Relaxed structures from a DFT study of anatase TiO2 with 1 Al for Ti and 1 Cl for O in 16 formula units; lowest arrangement found, stress-free

They can include metastable forms, forms that only their symmetry keeps from distorting, and reference structures, such as a clean host or a free molecule. Many lattices were held, and may come from another functional. Learned potentials proposed many of the starting structures, and made any amorphous part.

A crystal, started in the anatase structure (1 Al, 1 Cl, 31 O and 15 Ti atoms), loosely relaxed in PBEsol with the lattice free:
48
Lattice="7.4919 0.0082 -0.0207 0.0082 7.6172 -0.0201 -0.0261 -0.0251 9.6701" pbc="T T T"
Ti 7.466 0.011 0.009
Ti 3.711 7.351 0.007
Cl 4.249 2.032 0.174
O 7.423 1.933 0.395
O 0.147 5.726 0.432
O 3.673 5.613 0.492
O 3.7 0.054 1.9
O 7.441 0.028 1.97
O 7.464 3.828 1.95
O 3.688 3.759 2.263
Ti 7.446 1.926 2.367
Ti 7.486 5.724 2.363
Ti 3.722 5.535 2.491
Ti 3.703 1.877 2.585
O 5.607 5.753 2.81
O 1.822 1.87 2.859
O 5.62 1.885 2.893
O 1.849 5.769 2.857
O 7.478 1.922 4.442
O 3.733 5.726 4.448
O 7.479 5.705 4.375
O 3.723 1.84 4.46
Ti 5.628 5.743 4.816
Ti 1.819 1.906 4.884
Ti 5.639 1.915 4.883
Ti 1.84 5.73 4.851
O 1.862 3.808 5.226
O 5.605 3.816 5.211
O 1.827 -0.001 5.275
O 5.618 0.011 5.259
O 1.929 1.901 6.827
O 5.556 1.911 6.846
O 1.755 5.726 6.817
O 5.742 5.738 6.761
Ti 1.855 -0.001 7.246
Ti 5.609 -0.005 7.237
Ti 1.849 3.81 7.198
Ti 5.651 3.852 7.177
O 3.75 3.97 7.515
O 0.006 3.705 7.634
O -0.015 0.099 7.7
O 3.736 7.505 7.65
O 5.644 4.095 9.133
O 1.898 3.803 9.175
O 5.624 7.359 9.209
O 1.866 -0.003 9.26
Al 3.732 4.065 9.31
Ti -0.001 3.826 9.638

A crystal, started in the anatase structure (1 Al, 1 Cl, 31 O and 15 Ti atoms), relaxed in PBEsol with the lattice free:
48
Lattice="7.5124 -0.0029 -0.0122 -0.0029 7.6445 0.0081 -0.0152 0.0101 9.5379" pbc="T T T"
Ti 7.483 0.007 0.035
Ti 3.77 3.86 0.019
Ti 7.489 3.868 0.045
Ti 3.786 0.006 0.067
O -0.002 1.929 0.414
O 3.746 1.924 0.409
O 3.74 5.749 0.416
O 0.009 5.752 0.422
O 3.852 3.837 1.949
O 0.074 0.017 1.986
O 3.708 0.015 2.022
O 7.434 3.84 1.997
Ti 7.497 1.921 2.338
Ti 3.774 1.936 2.358
Ti 3.759 5.701 2.425
Ti 0.017 5.759 2.437
O 5.637 1.844 2.776
O 1.872 2.043 2.764
O 1.888 5.623 2.829
O 5.645 5.826 2.799
O 3.791 2.272 4.327
O -0.005 1.875 4.367
O 3.793 5.474 4.371
O 0.021 5.859 4.389
Ti 1.788 2.214 4.713
Al 1.843 5.592 4.725
Ti 5.58 1.984 4.79
Ti 5.632 5.764 4.784
Cl 2.522 0.032 4.869
O 5.521 0.051 5.176
O 1.716 3.911 5.217
O 5.813 3.861 5.203
O 1.827 1.948 6.681
O 1.825 5.818 6.697
O 5.582 1.956 6.751
O 5.6 5.781 6.764
Ti 5.589 0.044 7.123
Ti 5.633 3.872 7.133
Ti 1.854 3.82 7.206
Ti 1.842 7.599 7.272
O 3.731 3.873 7.543
O 3.751 0.065 7.619
O 7.478 0.071 7.552
O 7.489 3.867 7.589
O 5.614 3.849 9.14
O 5.622 0.008 9.178
O 1.859 3.841 9.155
O 1.854 7.633 9.154

A crystal, started in the anatase structure (1 Al, 1 Cl, 31 O and 15 Ti atoms), relaxed in r2SCAN+rVV10 with the lattice free:
48
Lattice="7.5148 -0.0039 -0.0104 -0.0039 7.6522 0.0136 -0.013 0.0171 9.5166" pbc="T T T"
Ti 7.487 0.006 0.037
Ti 3.774 3.861 0.021
Ti 3.786 0.002 0.07
Ti 7.489 3.87 0.055
O -0.002 1.933 0.413
O 3.746 1.929 0.408
O 0.008 5.761 0.424
O 3.739 5.756 0.417
O 3.871 3.842 1.95
O 0.094 0.018 1.987
O 3.696 0.014 2.019
O 7.419 3.845 2.003
Ti 7.502 1.92 2.343
Ti 3.77 1.941 2.357
Ti 3.757 5.702 2.429
Ti 0.019 5.767 2.441
O 5.637 1.834 2.772
O 1.874 2.073 2.754
O 1.887 5.604 2.827
O 5.644 5.845 2.798
O 3.79 2.283 4.33
O 0 1.871 4.363
O 3.788 5.469 4.374
O 0.026 5.873 4.389
Ti 1.797 2.227 4.718
Al 1.843 5.592 4.719
Cl 2.49 0.024 4.823
Ti 5.588 1.986 4.779
Ti 5.634 5.77 4.777
O 5.516 0.05 5.162
O 1.693 3.923 5.205
O 5.825 3.865 5.189
O 1.839 1.951 6.671
O 5.589 1.958 6.742
O 1.835 5.823 6.686
O 5.607 5.786 6.758
Ti 5.594 0.042 7.107
Ti 5.641 3.875 7.119
Ti 1.856 3.87 7.196
Ti 1.849 7.635 7.255
O 7.485 0.065 7.53
O 3.735 3.877 7.524
O 3.754 0.058 7.595
O 7.495 3.868 7.576
O 1.862 3.866 9.144
O 5.619 3.865 9.126
O 1.857 7.662 9.135
O 5.627 0.022 9.165

A crystal, started in the anatase structure (1 Al, 1 Cl, 31 O and 15 Ti atoms), relaxed in LDA with the lattice free:
48
Lattice="7.4562 -0.0027 -0.0111 -0.0027 7.5749 0.0138 -0.0139 0.0173 9.4536" pbc="T T T"
Ti 7.429 0.007 0.034
Ti 3.74 3.819 0.018
Ti 7.434 3.827 0.047
Ti 3.753 0.005 0.067
O 3.713 1.911 0.402
O 7.453 1.913 0.396
O 0.011 5.702 0.421
O 3.706 5.699 0.414
O 3.829 3.803 1.937
O 0.075 0.019 1.971
O 3.681 0.015 2.01
O 7.376 3.805 1.99
Ti 3.741 1.925 2.344
Ti 7.44 1.904 2.328
Ti 0.018 5.708 2.418
Ti 3.732 5.652 2.406
O 1.858 2.022 2.739
O 5.593 1.825 2.756
O 1.874 5.574 2.804
O 5.603 5.777 2.778
O -0.004 1.843 4.332
O 3.758 2.267 4.295
O 3.763 5.412 4.341
O 0.024 5.82 4.359
Ti 5.545 1.965 4.747
Ti 1.783 2.189 4.681
Al 1.831 5.546 4.686
Ti 5.593 5.714 4.745
Cl 2.534 0.03 4.826
O 5.47 0.052 5.126
O 5.783 3.826 5.156
O 1.683 3.877 5.171
O 1.815 1.924 6.626
O 1.813 5.764 6.642
O 5.541 1.938 6.699
O 5.557 5.729 6.713
Ti 5.549 0.043 7.066
Ti 1.837 3.836 7.141
Ti 5.591 3.836 7.074
Ti 1.832 7.572 7.206
O 3.721 0.063 7.55
O 7.423 0.068 7.482
O 3.703 3.834 7.475
O 7.434 3.825 7.525
O 5.58 0.02 9.097
O 1.845 3.829 9.079
O 5.572 3.83 9.064
O 1.841 7.59 9.08
